Relaxed surfaces of Tl2CuAuGe2Te6 (C2/c)

Miller indices refer to the conventional cell with roughly a = 12.2 Å, b = 12.2 Å, c = 21.0 Å, beta = 90.3°. A slab's termination, or an adsorbate's site, needn't be the most stable one. Unless it was free, the lattice is the bulk crystal's, which may come from another functional.

A (100) slab (8 Au, 8 Cu, 16 Ge, 48 Te and 16 Tl atoms), relaxed in r2SCAN with the first 28 atoms held:
96
Lattice="12.2339 0 0 0 21.0459 0 0 0 26.7322" pbc="T T F"
Cu 2.32 5.185 11.049
Cu 9.914 15.708 11.049
Au 10.295 5.195 11.425
Au 1.939 15.718 11.425
Te 9.12 10.421 12.267
Te 3.114 20.944 12.267
Te 2.974 7.155 12.374
Te 9.26 17.678 12.374
Te 9.184 3.126 12.528
Te 3.05 13.649 12.528
Tl 6.053 8.388 13.188
Tl 6.181 18.911 13.188
Tl -0.001 8.577 13.329
Tl 0.001 19.1 13.329
Tl -0.001 1.682 13.403
Tl 0.001 12.205 13.403
Tl 6.053 1.871 13.544
Tl 6.181 12.394 13.544
Te 9.184 7.133 14.204
Te 3.05 17.656 14.204
Te 2.974 3.104 14.358
Te 9.26 13.627 14.358
Te 3.114 10.361 14.465
Te 9.12 20.884 14.465
Au 10.295 5.064 15.307
Au 1.939 15.587 15.307
Cu 2.32 5.074 15.683
Cu 9.914 15.597 15.683
Tl 6.059 8.612 7.489
Tl 6.111 12.346 7.577
Tl 12.064 1.892 7.706
Tl 0.088 12.441 7.674
Te 3.122 7.245 8.08
Te 9.235 17.797 8.107
Te 8.997 3.093 8.223
Te 9.249 10.496 8.34
Te 3.199 13.729 8.267
Te 2.932 21.009 8.372
Au 8.048 15.794 9.209
Au 4.254 5.225 9.263
Cu 8.516 5.14 9.503
Cu 3.861 15.699 9.63
Te 7.123 7.109 10.078
Te 5.196 17.723 10.088
Te 11.359 7.206 10.157
Te 1.104 10.443 10.226
Te 0.896 17.757 10.216
Ge 3.067 1.691 10.332
Te 5.249 3.094 10.345
Ge 3.05 8.639 10.256
Ge 9.219 8.662 10.268
Te 5.056 10.422 10.331
Te 7.003 13.694 10.321
Ge 3.068 19.184 10.258
Ge 9.128 19.19 10.252
Te 7.134 20.929 10.338
Te 11.081 20.982 10.289
Ge 9.068 1.664 10.356
Ge 3.08 12.215 10.364
Ge 9.186 12.229 10.354
Te 0.952 3.218 10.492
Te 11.301 13.746 10.465
Te 0.952 7.041 16.24
Te 11.301 17.559 16.267
Te 5.249 7.165 16.387
Ge 3.067 8.568 16.4
Ge 9.068 8.595 16.376
Te 11.081 10.323 16.443
Te 7.134 10.376 16.394
Te 7.003 17.611 16.411
Ge 3.08 19.09 16.368
Ge 9.186 19.076 16.378
Te 5.056 20.883 16.401
Ge 3.05 1.62 16.476
Ge 9.219 1.597 16.464
Ge 3.068 12.121 16.474
Ge 9.128 12.115 16.48
Te 0.896 13.548 16.516
Te 1.104 20.862 16.506
Te 11.359 3.054 16.575
Te 5.196 13.582 16.644
Te 7.123 3.15 16.655
Cu 3.861 15.606 17.102
Cu 8.516 5.12 17.229
Au 4.254 5.034 17.469
Au 8.048 15.511 17.524
Te 2.932 10.296 18.36
Te 9.249 20.809 18.392
Te 8.997 7.166 18.509
Te 3.199 17.576 18.465
Te 9.235 13.508 18.625
Te 3.122 3.014 18.652
Tl 12.064 8.367 19.026
Tl 0.088 18.864 19.058
Tl 6.059 1.647 19.244
Tl 6.111 18.959 19.155

A (110) slab (8 Au, 8 Cu, 16 Ge, 48 Te and 16 Tl atoms), relaxed in r2SCAN with the first 47 atoms held:
96
Lattice="8.6604 0 0 -0.3205 21.0434 0 0 0 30.5872" pbc="T T F"
Te 1.369 7.401 11.565
Te 6.797 17.894 11.58
Te 1.345 0.092 11.72
Te 7.073 3.344 11.742
Te 7.138 10.603 11.718
Te 1.393 13.91 11.759
Cu 7.519 5.321 13.141
Au 1.497 5.35 13.148
Tl 4.161 8.774 13.121
Ge 8.479 8.809 13.129
Au 6.824 15.825 13.145
Tl 4.002 19.295 13.12
Ge 8.344 19.332 13.119
Ge -0.024 1.843 13.173
Tl 4.319 1.88 13.173
Ge -0.159 12.366 13.163
Tl 4.159 12.401 13.172
Cu 0.801 15.854 13.151
Te 6.927 7.265 14.534
Te 7.296 0.04 14.572
Te 1.183 10.572 14.574
Te 1.247 17.831 14.551
Te 1.524 3.281 14.713
Te 6.952 13.774 14.728
Au 4.245 5.261 15.889
Te 2.649 7.306 15.897
Te 5.444 17.767 15.859
Te 5.86 3.233 15.983
Te 2.712 13.802 15.952
Te 2.899 0.014 16.126
Te 5.593 10.538 16.118
Cu 4.082 15.793 16.425
Tl 8.289 19.039 17.305
Tl 8.36 8.516 17.395
Ge 4.02 19.266 17.438
Ge 4.32 1.778 17.514
Ge 4.17 8.745 17.463
Ge 4.17 12.299 17.489
Tl 0.051 2.004 17.647
Tl -0.02 12.527 17.557
Cu 4.257 5.25 18.527
Te 2.746 10.506 18.834
Te 5.441 21.03 18.825
Te 5.627 7.242 19
Te 2.48 17.811 18.969
Te 5.691 13.737 19.055
Au 4.094 15.782 19.062
Te 5.673 3.244 7.245
Te 2.761 7.511 7.207
Te 2.888 13.847 7.216
Te 5.259 17.966 7.181
Au 4.21 5.373 7.345
Te 5.699 10.648 7.538
Te 2.738 0.117 7.569
Cu 4.081 15.907 7.847
Tl 8.027 19.138 8.749
Ge 4.234 8.865 8.814
Ge 4.257 12.419 8.835
Ge 3.889 19.379 8.811
Ge 4.21 1.888 8.861
Tl 8.452 8.666 8.887
Tl 0.179 12.754 8.903
Tl 8.59 2.223 9.027
Cu 4.259 5.362 9.954
Te 5.684 0.101 10.177
Te 2.787 10.635 10.181
Te 5.661 7.354 10.381
Te 5.729 13.887 10.42
Te 2.4 17.892 10.362
Te 2.839 3.405 10.474
Au 4.062 15.889 10.477
Te 2.902 3.274 19.115
Te 1.464 7.275 20.178
Te 6.754 17.769 20.229
Te 7.206 10.477 20.28
Te 0.998 21.011 20.289
Te 7.01 3.209 20.368
Te 1.485 13.78 20.385
Cu 7.481 5.289 21.61
Cu 0.892 15.83 21.629
Tl 4.238 1.742 21.733
Au 1.471 5.139 21.653
Tl 4.304 8.607 21.685
Ge -0.113 8.685 21.722
Tl 4.279 12.258 21.706
Au 6.9 15.616 21.676
Tl 3.902 19.157 21.664
Ge 8.335 19.211 21.741
Ge 8.612 1.713 21.778
Ge -0.096 12.23 21.769
Te 7.033 7.17 23.121
Te 1.178 10.441 23.194
Te 1.214 17.731 23.152
Te 7.039 20.961 23.213
Te 1.47 3.138 23.296
Te 7.028 13.61 23.31

A (010) slab (8 Au, 8 Cu, 16 Ge, 48 Te and 16 Tl atoms), relaxed in r2SCAN with the first 24 atoms held:
96
Lattice="12.2614 0 0 -0.4528 21.041 0 0 0 26.6351" pbc="T T F"
Au 3.85 15.804 11.379
Au 7.733 15.757 11.379
Te 2.791 10.525 12.226
Te 8.792 21.036 12.226
Te 3.156 3.301 12.381
Te 8.879 7.219 12.381
Te 8.963 13.73 12.431
Te 2.619 17.831 12.431
Tl 6.128 1.814 13.318
Tl 5.907 8.706 13.318
Tl 5.902 12.335 13.317
Tl -0.091 12.527 13.254
Tl 11.673 19.034 13.254
Tl 5.68 19.227 13.317
Tl 0.135 2.007 13.381
Tl 11.9 8.514 13.381
Te 9.19 3.21 14.204
Te 2.845 7.311 14.204
Te 2.93 13.822 14.254
Te 8.652 17.74 14.254
Te 3.017 0.005 14.409
Te 9.018 10.516 14.409
Au 7.959 5.237 15.256
Au 4.076 5.284 15.256
Tl 12.051 8.814 7.477
Tl 11.914 12.499 7.474
Tl 6.194 1.458 7.648
Tl 5.85 8.607 7.674
Te 9.097 7.383 8.098
Te 2.523 17.773 8.126
Te 9.065 13.857 8.169
Te 3.146 3.268 8.301
Te 2.919 10.461 8.318
Te 8.703 21.033 8.331
Au 1.601 5.171 9.202
Au 10.257 5.325 9.204
Cu 1.948 15.861 9.533
Cu 9.729 15.739 9.628
Te 0.751 13.788 10.141
Te 10.919 17.842 10.125
Te 11.366 3.22 10.224
Te 0.59 7.332 10.189
Te 7.011 10.514 10.2
Ge 8.959 12.341 10.23
Te 5.019 13.787 10.209
Te 6.585 17.787 10.246
Ge 2.509 19.206 10.203
Ge 9.212 1.767 10.27
Te 7.059 3.254 10.3
Ge 2.84 8.692 10.313
Ge 8.989 8.763 10.309
Te 10.96 10.573 10.301
Ge 2.899 12.301 10.255
Ge 8.748 19.222 10.267
Te 0.538 20.979 10.276
Te 4.492 21.009 10.29
Ge 2.946 1.688 10.379
Cu 3.943 4.779 10.372
Te 4.931 7.123 10.387
Cu 8.317 5.265 10.981
Cu 8.091 15.786 15.654
Te 4.704 17.643 16.248
Te 11.186 0.052 16.334
Te 4.718 10.488 16.345
Ge 2.72 12.209 16.256
Te 6.833 13.774 16.335
Cu 3.716 15.299 16.263
Ge 2.614 19.213 16.322
Ge 8.763 19.283 16.326
Ge 3.125 1.781 16.38
Ge 9.186 1.821 16.405
Te 5.246 3.266 16.426
Te 6.811 7.267 16.389
Ge 2.736 8.686 16.432
Ge 8.974 8.702 16.368
Te 0.764 10.458 16.359
Ge 8.986 12.288 16.365
Te 11.139 13.74 16.411
Te 0.364 17.853 16.446
Te 6.785 21.035 16.435
Te 0.978 3.268 16.494
Te 11.146 7.321 16.51
Cu 9.956 5.218 17.007
Cu 2.174 5.34 17.102
Au 1.374 15.691 17.433
Au 10.03 15.846 17.431
Te 8.93 10.512 18.304
Te 2.919 13.789 18.334
Te 2.693 20.981 18.318
Te 9.292 3.337 18.467
Te 2.75 7.252 18.509
Te 8.871 17.903 18.537
Tl 5.968 11.979 18.987
Tl 5.623 19.128 18.961
Tl 12.141 1.978 19.161
Tl 11.825 19.334 19.158

A (111) slab (8 Au, 8 Cu, 16 Ge, 48 Te and 16 Tl atoms), relaxed in r2SCAN:
96
Lattice="8.6604 0 0 -0.3399 22.8772 0 0 0 30.6692" pbc="T T F"
Te 3.025 20.05 7.114
Te 7.142 8.565 7.349
Tl 4.812 6.138 8.085
Tl 0.509 17.889 8.24
Te 7.69 4.436 8.269
Te 3.198 15.933 8.298
Ge 4.092 18.231 8.441
Cu 4.12 21.816 8.44
Ge 8.479 6.774 8.471
Te 5.632 1.101 8.572
Te 1.3 12.473 8.703
Cu 7.596 9.928 9.353
Au 1.555 10.024 9.512
Te 1.742 7.479 9.987
Te 7.192 15.391 10.065
Te 2.843 3.889 10.177
Te 5.82 18.936 10.196
Tl 8.364 1.756 10.433
Ge 4.292 1.745 10.657
Ge -0.183 13.181 10.7
Tl 4.046 13.168 10.662
Au 4.171 20.835 10.877
Te 5.773 6.927 11.157
Te 6.877 11.228 11.328
Te 1.399 18.426 11.421
Te 2.418 22.667 11.448
Au 4.218 8.852 11.927
Tl 4.154 16.491 11.956
Ge 4.289 4.989 12.1
Ge -0.15 16.448 12.103
Tl 0.063 5.227 12.18
Te 5.741 2.832 12.623
Te 2.635 10.77 12.671
Te 1.185 14.247 12.729
Te 6.802 22.171 12.693
Cu 0.769 19.726 13.411
Au 6.8 19.66 13.374
Te 1.339 2.243 13.999
Te 2.863 5.796 14.119
Te 5.566 13.651 14.055
Te 6.924 17.154 14.056
Cu 4.206 7.843 14.378
Tl 8.301 11.283 14.462
Tl 4.295 0.017 14.58
Ge 0.004 0.062 14.672
Ge 4.145 11.5 14.678
Te 2.719 16.759 15.125
Te 7.087 5.264 15.208
Te 5.582 9.518 15.544
Te 1.214 21.013 15.462
Ge -0.023 3.337 15.997
Ge 4.157 14.777 15.991
Tl 4.346 3.383 16.089
Tl 0 14.994 16.207
Cu 4.095 18.434 16.291
Te 5.438 20.481 16.55
Te 1.377 9.123 16.613
Te 2.736 12.625 16.614
Te 7.302 1.156 16.671
Au 1.501 6.616 17.295
Cu 7.532 6.551 17.258
Te 7.116 12.029 17.94
Te 2.9 0.567 18.046
Te 1.499 4.106 17.976
Te 5.666 15.507 17.998
Tl 8.238 21.049 18.489
Ge 8.451 9.829 18.566
Ge 4.012 21.287 18.569
Tl 4.147 9.786 18.713
Au 4.083 17.425 18.742
Te 5.883 3.61 19.221
Te 6.902 7.851 19.249
Te 1.424 15.049 19.342
Te 2.528 19.349 19.512
Au 4.13 5.442 19.792
Ge 4.349 1.655 20.012
Ge -0.177 13.096 19.969
Tl 4.255 13.108 20.007
Tl 0.277 1.644 20.237
Te 2.481 7.341 20.474
Te 5.458 22.388 20.492
Te 1.109 10.886 20.604
Te 6.559 18.798 20.683
Au 6.746 16.252 21.157
Cu 0.705 16.349 21.317
Te 7.001 13.804 21.966
Te 3.009 2.299 22.097
Cu 4.181 4.46 22.229
Ge 4.209 8.046 22.229
Ge -0.178 19.503 22.198
Tl 7.792 8.387 22.429
Te 5.103 10.343 22.371
Te 0.611 21.841 22.4
Tl 3.489 20.138 22.584
Te 1.159 17.712 23.32
Te 5.276 6.227 23.556
